Relaxed crystal structures

Sc6ReO12 (R-3), relaxed in r2SCAN:
{"group": "R-3", "cell": {"a": 9.25, "c": 8.698}, "sites": [["Sc", "18f", 0.0329, 0.2489, 0.6401], ["Re", "3a", 0, 0, 0], ["O", "18f", 0.0243, 0.1858, 0.8818], ["O", "18f", 0.0245, 0.217, 0.3945]]}

Ac6IrO12 (R-3), relaxed in r2SCAN:
{"group": "R-3", "cell": {"a": 10.645, "c": 10.231}, "sites": [["Ac", "18f", 0.0496, 0.2553, 0.6513], ["Ir", "3a", 0, 0, 0], ["O", "18f", 0.0409, 0.1719, 0.8962], ["O", "18f", 0.0405, 0.2291, 0.4066]]}
